Relaxed structures from a DFT study of Mo on W's site at the 1/2⟨111⟩ 71° mixed dislocation in W (Im-3m)

They can include metastable forms and reference structures, such as a clean host or a free molecule. Learned potentials proposed many of the starting structures, and made any amorphous part.

The defect in the dipole's cell (MoW608), relaxed in PBEsol with the first 411 atoms held:
609
Lattice="37.532 0 -0.4553 1.2473 31.2353 0.4388 0 0 8.1959" pbc="T T T"
W 36.922 8.81 -0.157
W 25.342 1.913 -0.13
W 33.29 2.059 -0.055
W 29.279 4.149 -0.1
W 21.42 4.219 -0.142
W 37.208 4.397 -0.07
W 25.363 6.362 -0.116
W 33.159 6.452 -0.11
W 17.566 6.561 -0.118
W 29.231 8.595 -0.12
W 21.526 8.669 -0.101
W 17.797 11.057 -0.054
W 37.399 0.061 0.01
W 13.908 8.953 -0.039
W 6.756 9.249 0.12
W 10.371 11.446 0.058
W 6.653 13.708 0.131
W 2.994 11.273 0.212
W 22.564 31.059 0.244
W 3.523 6.744 0.343
W 30.574 30.956 0.372
W 3.838 2.419 0.469
W 34.691 28.949 0.456
W 7.911 0.322 0.568
W 7.907 4.784 0.565
W 15.943 0.062 0.672
W 20.04 2.066 0.737
W 11.978 2.424 0.666
W 35.546 11.012 0.735
W 27.98 1.911 0.811
W 24.043 4.155 0.781
W 31.907 4.207 0.823
W 16.131 4.413 0.751
W 27.957 6.356 0.797
W 20.171 6.474 0.792
W 35.771 6.537 0.798
W 12.288 6.76 0.789
W 24.091 8.611 0.802
W 31.803 8.641 0.783
W 16.423 8.842 0.838
W 20.313 10.959 0.836
W 35.968 2.169 0.872
W 12.826 11.303 0.92
W 16.62 13.393 0.892
W 16.709 17.959 0.935
W 9.076 9.259 1.008
W 9.16 13.718 0.997
W 12.926 15.843 0.955
W 9.161 18.182 1.005
W 5.337 20.39 1.029
W 12.977 20.359 0.983
W 1.452 22.523 1.033
W 16.852 22.491 0.982
W 9.16 22.655 1.008
W 13.052 24.835 1.013
W 5.264 24.85 1.003
W 1.271 26.945 0.972
W 17.036 26.93 1.043
W 9.16 27.111 1.008
W 5.193 29.272 0.968
W 13.122 29.267 1.047
W 5.451 11.428 1.072
W 1.678 13.475 1.123
W 5.385 15.907 1.051
W 1.591 18.018 1.079
W 21.138 28.942 1.104
W 1.912 8.925 1.174
W 25.244 30.956 1.188
W 2.36 4.516 1.311
W 6.277 6.861 1.318
W 33.258 31.059 1.315
W 2.561 0.18 1.399
W 6.558 2.53 1.437
W 37.383 29.07 1.386
W 10.575 0.283 1.526
W 14.682 2.297 1.61
W 10.719 4.663 1.593
W 22.698 1.971 1.667
W 30.627 1.967 1.747
W 26.66 4.128 1.707
W 18.784 4.309 1.671
W 34.549 4.293 1.742
W 22.768 6.404 1.702
W 30.556 6.389 1.712
W 14.949 6.658 1.708
W 26.66 8.584 1.707
W 18.968 8.748 1.732
W 34.368 8.715 1.682
W 11.452 9.096 1.848
W 15.3 11.17 1.795
W 15.421 15.735 1.838
W 7.911 11.514 1.931
W 11.654 13.638 1.864
W 7.902 15.95 1.929
W 11.69 18.141 1.892
W 15.507 20.279 1.878
W 7.886 20.421 1.924
W 4.017 22.598 1.932
W 11.729 22.629 1.912
W 15.649 24.765 1.923
W 7.863 24.883 1.917
W 3.912 27.032 1.891
W 11.777 27.084 1.933
W 7.839 29.327 1.903
W 4.376 9.074 2.019
W 4.16 13.613 1.998
W 4.102 18.114 1.963
W 15.78 29.173 1.978
W 19.877 31.177 2.043
W 0.517 11.131 2.072
W 27.909 30.916 2.146
W 0.861 6.637 2.158
W 35.952 31.177 2.249
W 5.245 0.282 2.342
W 1.129 2.289 2.257
W 5.096 4.655 2.27
W 9.261 2.533 2.429
W 13.256 0.18 2.469
W 17.369 2.176 2.541
W 9.531 6.867 2.54
W 25.342 1.913 2.602
W 29.279 4.149 2.632
W 21.42 4.219 2.59
W 13.451 4.529 2.555
W 25.363 6.362 2.616
W 33.159 6.452 2.622
W 17.566 6.561 2.614
W 29.231 8.595 2.612
W 21.526 8.669 2.631
W 36.922 8.81 2.575
W 37.399 0.061 2.742
W 33.29 2.059 2.677
W 37.208 4.397 2.662
W 13.908 8.953 2.693
W 17.797 11.057 2.678
W 14.137 13.515 2.74
W 10.371 11.446 2.79
W 10.42 15.925 2.807
W 14.206 18.062 2.78
W 6.628 18.173 2.849
W 10.435 20.409 2.82
W 6.588 22.644 2.835
W 14.294 22.57 2.815
W 2.66 24.786 2.824
W 10.456 24.877 2.831
W 6.541 27.09 2.815
W 2.529 29.18 2.769
W 10.478 29.326 2.844
W 6.756 9.249 2.852
W 2.994 11.273 2.944
W 6.653 13.708 2.863
W 2.88 15.809 2.904
W 2.798 20.323 2.869
W 14.401 27.02 2.856
W 18.451 29.062 2.905
W 22.564 31.059 2.976
W 3.523 6.744 3.075
W 30.574 30.956 3.104
W 3.838 2.419 3.201
W 34.69 28.949 3.188
W 7.911 0.322 3.3
W 7.907 4.784 3.297
W 15.943 0.062 3.404
W 11.978 2.424 3.398
W 27.98 1.911 3.543
W 20.04 2.066 3.469
W 24.043 4.155 3.513
W 16.131 4.413 3.483
W 27.957 6.356 3.529
W 20.171 6.474 3.524
W 35.771 6.537 3.53
W 12.288 6.76 3.521
W 24.091 8.611 3.534
W 31.803 8.641 3.515
W 35.546 11.012 3.467
W 35.968 2.169 3.604
W 31.907 4.207 3.555
W 16.423 8.842 3.57
W 20.313 10.959 3.568
W 16.62 13.393 3.624
W 9.076 9.259 3.741
W 12.826 11.303 3.652
W 9.16 13.718 3.729
W 12.926 15.843 3.687
W 16.709 17.959 3.667
W 9.161 18.182 3.737
W 12.977 20.359 3.715
W 16.852 22.491 3.714
W 9.16 22.655 3.74
W 13.052 24.835 3.745
W 5.264 24.85 3.735
W 1.271 26.945 3.704
W 9.16 27.111 3.74
W 5.193 29.272 3.7
W 5.451 11.428 3.804
W 5.385 15.907 3.783
W 1.591 18.018 3.811
W 5.337 20.39 3.761
W 1.452 22.523 3.765
W 17.036 26.93 3.775
W 21.138 28.942 3.835
W 13.122 29.267 3.779
W 1.912 8.925 3.906
W 1.678 13.475 3.855
W 25.244 30.956 3.92
W 2.36 4.516 4.043
W 6.277 6.861 4.05
W 33.258 31.059 4.047
W 2.561 0.18 4.131
W 37.383 29.07 4.118
W 6.558 2.53 4.169
W 10.576 0.283 4.258
W 14.682 2.297 4.342
W 10.719 4.663 4.325
W 22.698 1.971 4.399
W 26.66 4.128 4.439
W 18.784 4.309 4.403
W 22.768 6.404 4.434
W 30.556 6.389 4.444
W 14.949 6.658 4.44
W 26.66 8.584 4.439
W 34.368 8.715 4.414
W 30.627 1.967 4.479
W 34.549 4.293 4.474
W 18.968 8.748 4.464
W 15.3 11.17 4.526
W 11.452 9.096 4.58
W 11.655 13.638 4.596
W 15.421 15.735 4.57
W 11.69 18.141 4.624
W 15.507 20.279 4.61
W 11.729 22.629 4.644
W 7.863 24.883 4.649
W 3.912 27.032 4.623
W 7.839 29.327 4.635
W 7.911 11.514 4.663
W 4.16 13.613 4.73
W 7.902 15.95 4.661
W 4.102 18.114 4.695
W 7.886 20.421 4.656
W 4.017 22.598 4.664
W 15.649 24.765 4.655
W 11.777 27.084 4.665
W 15.78 29.173 4.71
W 4.376 9.074 4.751
W 0.517 11.131 4.804
W 19.877 31.177 4.775
W 0.861 6.637 4.89
W 27.908 30.916 4.878
W 1.129 2.289 4.989
W 5.096 4.655 5.002
W 35.952 31.177 4.981
W 5.245 0.282 5.074
W 13.256 0.18 5.201
W 9.261 2.533 5.161
W 25.342 1.913 5.334
W 17.369 2.176 5.273
W 21.42 4.219 5.322
W 13.451 4.529 5.287
W 25.363 6.362 5.348
W 17.566 6.561 5.346
W 9.53 6.866 5.272
W 29.231 8.595 5.344
W 36.922 8.81 5.307
W 33.29 2.059 5.409
W 29.279 4.149 5.364
W 37.207 4.397 5.394
W 33.159 6.452 5.354
W 21.526 8.669 5.363
W 13.908 8.953 5.425
W 17.797 11.057 5.41
W 37.399 0.061 5.474
W 10.371 11.446 5.522
W 14.137 13.515 5.472
W 10.42 15.925 5.539
W 14.206 18.062 5.511
W 14.294 22.57 5.547
W 6.541 27.09 5.547
W 2.529 29.18 5.501
W 6.756 9.249 5.584
W 6.653 13.708 5.595
W 2.88 15.809 5.636
W 6.628 18.173 5.581
W 2.798 20.323 5.601
W 10.435 20.409 5.552
W 6.588 22.644 5.567
W 2.66 24.786 5.556
W 10.456 24.877 5.563
W 14.401 27.02 5.588
W 18.451 29.062 5.637
W 10.478 29.326 5.576
W 2.994 11.273 5.676
W 22.564 31.059 5.708
W 3.523 6.744 5.807
W 30.574 30.956 5.836
W 3.838 2.419 5.933
W 34.69 28.949 5.92
W 7.911 0.322 6.032
W 7.907 4.784 6.029
W 15.943 0.062 6.136
W 11.978 2.424 6.13
W 20.04 2.066 6.201
W 24.043 4.155 6.245
W 16.131 4.413 6.215
W 31.803 8.641 6.246
W 35.546 11.012 6.199
W 27.98 1.911 6.275
W 35.968 2.169 6.336
W 31.907 4.207 6.287
W 27.957 6.356 6.261
W 20.171 6.474 6.256
W 35.771 6.537 6.262
W 12.288 6.76 6.253
W 24.091 8.611 6.266
W 16.423 8.842 6.302
W 20.313 10.959 6.3
W 12.826 11.303 6.384
W 16.62 13.393 6.356
W 12.926 15.843 6.419
W 16.709 17.959 6.399
W 12.977 20.359 6.447
W 16.852 22.491 6.446
W 1.271 26.945 6.436
W 5.193 29.272 6.432
W 9.076 9.26 6.472
W 5.451 11.428 6.536
W 9.16 13.718 6.46
W 5.385 15.907 6.515
W 1.591 18.018 6.543
W 9.161 18.182 6.469
W 5.337 20.39 6.493
W 1.452 22.523 6.497
W 9.16 22.655 6.472
W 13.052 24.835 6.477
W 5.264 24.85 6.467
W 17.036 26.93 6.507
W 9.16 27.111 6.472
W 13.122 29.267 6.511
W 1.912 8.925 6.638
W 1.678 13.475 6.587
W 21.138 28.942 6.567
W 25.244 30.956 6.652
W 2.36 4.516 6.775
W 6.277 6.861 6.782
W 33.258 31.059 6.779
W 2.561 0.18 6.863
W 6.558 2.53 6.901
W 37.383 29.07 6.85
W 10.575 0.283 6.99
W 22.698 1.971 7.132
W 14.682 2.297 7.074
W 18.784 4.309 7.135
W 10.719 4.663 7.057
W 34.368 8.715 7.146
W 30.627 1.967 7.211
W 26.66 4.128 7.171
W 34.549 4.293 7.206
W 22.768 6.404 7.166
W 30.556 6.389 7.176
W 14.949 6.658 7.172
W 26.66 8.584 7.171
W 18.968 8.748 7.196
W 11.452 9.096 7.312
W 15.3 11.17 7.259
W 11.654 13.638 7.328
W 15.421 15.735 7.302
W 15.507 20.279 7.342
W 7.911 11.514 7.395
W 7.902 15.95 7.393
W 4.102 18.114 7.427
W 11.69 18.141 7.356
W 7.886 20.421 7.388
W 4.017 22.598 7.396
W 11.729 22.629 7.376
W 15.649 24.765 7.387
W 7.863 24.883 7.381
W 3.912 27.032 7.355
W 11.777 27.084 7.397
W 15.78 29.173 7.442
W 7.839 29.327 7.367
W 4.376 9.074 7.483
W 0.517 11.131 7.536
W 4.16 13.613 7.462
W 19.877 31.177 7.507
W 0.861 6.637 7.622
W 27.909 30.916 7.61
W 1.129 2.289 7.721
W 5.096 4.655 7.734
W 35.952 31.177 7.713
W 5.245 0.282 7.806
W 13.256 0.18 7.933
W 9.261 2.532 7.893
W 17.369 2.176 8.005
W 13.451 4.529 8.019
W 9.531 6.866 8.004
W 14.137 13.515 8.204
W 14.206 18.062 8.244
W 2.529 29.18 8.234
W 10.42 15.925 8.271
W 6.628 18.173 8.313
W 2.798 20.323 8.333
W 10.435 20.409 8.284
W 6.588 22.644 8.299
W 14.294 22.57 8.279
W 2.66 24.786 8.288
W 10.456 24.877 8.295
W 14.401 27.02 8.32
W 6.541 27.09 8.279
W 10.478 29.326 8.308
W 2.88 15.809 8.368
W 18.451 29.062 8.369
W 33.022 10.916 -0.155
W 36.725 13.341 -0.213
W 25.385 10.83 -0.106
W 29.192 13.066 -0.135
W 21.614 13.177 -0.066
W 26.29 24.371 0.176
W 22.37 26.709 0.159
W 26.559 28.706 0.285
W 30.724 26.583 0.444
W 35.303 20.107 0.642
W 34.958 24.601 0.555
W 35.432 15.554 0.689
W 31.658 17.627 0.716
W 31.442 22.164 0.694
W 27.934 10.818 0.79
W 24.13 13.098 0.822
W 31.718 13.124 0.751
W 27.919 15.29 0.785
W 24.168 17.602 0.85
Mo 27.909 19.723 0.783
W 20.4 15.504 0.876
W 20.521 20.069 0.919
W 24.371 22.142 0.866
W 20.872 24.58 1.006
W 25.102 26.576 1.121
W 29.262 28.708 1.278
W 29.542 24.377 1.395
W 33.459 26.722 1.403
W 37.805 20.226 1.524
W 33.907 22.313 1.539
W 37.581 24.701 1.46
W 34.229 13.221 1.635
W 37.92 15.685 1.569
W 34.141 17.763 1.59
W 30.361 19.81 1.639
W 30.483 10.848 1.685
W 22.843 10.88 1.73
W 26.659 13.057 1.709
W 30.435 15.332 1.662
W 26.663 17.524 1.716
W 26.747 21.975 1.703
W 19.111 13.28 1.779
W 22.895 15.396 1.758
W 19.201 17.846 1.822
W 22.995 19.936 1.794
W 19.398 22.397 1.876
W 23.533 24.478 1.925
W 19.689 26.826 1.963
W 23.842 28.814 2.048
W 27.913 26.455 2.149
W 31.982 28.82 2.245
W 36.144 26.841 2.329
W 36.43 22.428 2.416
W 32.296 24.494 2.371
W 36.725 13.341 2.519
W 32.94 15.43 2.541
W 36.626 17.897 2.472
W 32.822 19.965 2.5
W 25.385 10.83 2.626
W 33.022 10.916 2.577
W 29.192 13.066 2.597
W 25.401 15.315 2.639
W 29.167 17.53 2.582
W 29.066 21.99 2.594
W 21.614 13.177 2.666
W 17.911 15.62 2.723
W 21.684 17.724 2.706
W 25.449 19.793 2.656
W 18.024 20.183 2.768
W 21.913 22.286 2.753
W 18.255 24.678 2.832
W 26.292 24.37 2.905
W 22.37 26.709 2.891
W 26.559 28.706 3.017
W 30.724 26.583 3.176
W 34.958 24.602 3.287
W 35.432 15.554 3.421
W 31.66 17.626 3.448
W 35.302 20.107 3.374
W 31.444 22.164 3.427
W 27.934 10.818 3.522
W 31.718 13.124 3.483
W 27.919 15.289 3.517
W 27.909 19.725 3.513
W 24.13 13.099 3.554
W 20.4 15.504 3.608
W 24.166 17.601 3.582
W 24.37 22.143 3.597
W 20.521 20.069 3.651
W 20.872 24.58 3.738
W 25.102 26.575 3.853
W 29.262 28.709 4.01
W 29.54 24.378 4.128
W 33.459 26.722 4.135
W 37.581 24.701 4.192
W 37.92 15.685 4.301
W 34.142 17.763 4.322
W 37.805 20.226 4.255
W 33.908 22.313 4.271
W 30.483 10.849 4.417
W 26.659 13.057 4.441
W 34.229 13.221 4.367
W 30.435 15.331 4.395
W 26.661 17.522 4.448
W 30.368 19.81 4.372
W 26.744 21.978 4.436
W 22.843 10.88 4.462
W 19.111 13.28 4.511
W 22.894 15.395 4.49
W 22.995 19.936 4.526
W 19.201 17.846 4.554
W 19.398 22.396 4.608
W 23.533 24.478 4.657
W 19.689 26.826 4.695
W 23.842 28.814 4.78
W 27.913 26.456 4.881
W 31.981 28.82 4.977
W 36.43 22.428 5.148
W 32.297 24.494 5.103
W 36.144 26.841 5.061
W 36.626 17.897 5.204
W 32.825 19.965 5.233
W 33.022 10.916 5.309
W 29.192 13.066 5.329
W 36.725 13.341 5.25
W 32.94 15.43 5.273
W 29.166 17.531 5.315
W 29.064 21.989 5.326
W 25.385 10.83 5.358
W 21.614 13.177 5.398
W 25.401 15.314 5.371
W 21.684 17.724 5.438
W 25.451 19.793 5.389
W 17.911 15.62 5.455
W 18.024 20.183 5.5
W 21.913 22.285 5.485
W 26.293 24.373 5.639
W 18.255 24.678 5.563
W 22.37 26.709 5.623
W 26.559 28.706 5.749
W 30.723 26.582 5.908
W 34.959 24.601 6.019
W 35.303 20.107 6.106
W 31.717 13.125 6.215
W 27.919 15.289 6.249
W 35.432 15.554 6.153
W 31.66 17.626 6.18
W 27.91 19.725 6.249
W 31.443 22.164 6.159
W 27.934 10.818 6.254
W 24.13 13.098 6.286
W 20.4 15.504 6.34
W 24.167 17.601 6.314
W 24.369 22.142 6.329
W 20.522 20.069 6.384
W 20.872 24.58 6.47
W 25.102 26.575 6.585
W 29.262 28.708 6.742
W 29.541 24.376 6.861
W 37.581 24.701 6.924
W 33.459 26.722 6.867
W 37.92 15.685 7.033
W 37.806 20.226 6.988
W 33.907 22.313 7.003
W 30.483 10.848 7.149
W 34.229 13.221 7.099
W 30.435 15.333 7.127
W 34.142 17.763 7.055
W 30.37 19.811 7.105
W 22.843 10.88 7.194
W 26.659 13.057 7.173
W 19.112 13.28 7.243
W 22.894 15.396 7.222
W 26.661 17.521 7.181
W 26.743 21.98 7.168
W 19.201 17.846 7.286
W 22.999 19.935 7.259
W 19.398 22.396 7.34
W 23.533 24.478 7.389
W 19.689 26.826 7.427
W 23.842 28.815 7.512
W 27.913 26.455 7.614
W 31.981 28.82 7.709
W 32.296 24.494 7.835
W 36.144 26.841 7.793
W 36.627 17.897 7.936
W 36.43 22.428 7.88
W 32.94 15.43 8.006
W 29.165 17.534 8.047
W 32.825 19.965 7.966
W 25.401 15.314 8.103
W 25.457 19.793 8.122
W 29.062 21.986 8.06
W 17.911 15.62 8.187
W 21.685 17.724 8.17
W 18.024 20.183 8.232
W 21.914 22.286 8.217
W 18.255 24.678 8.295
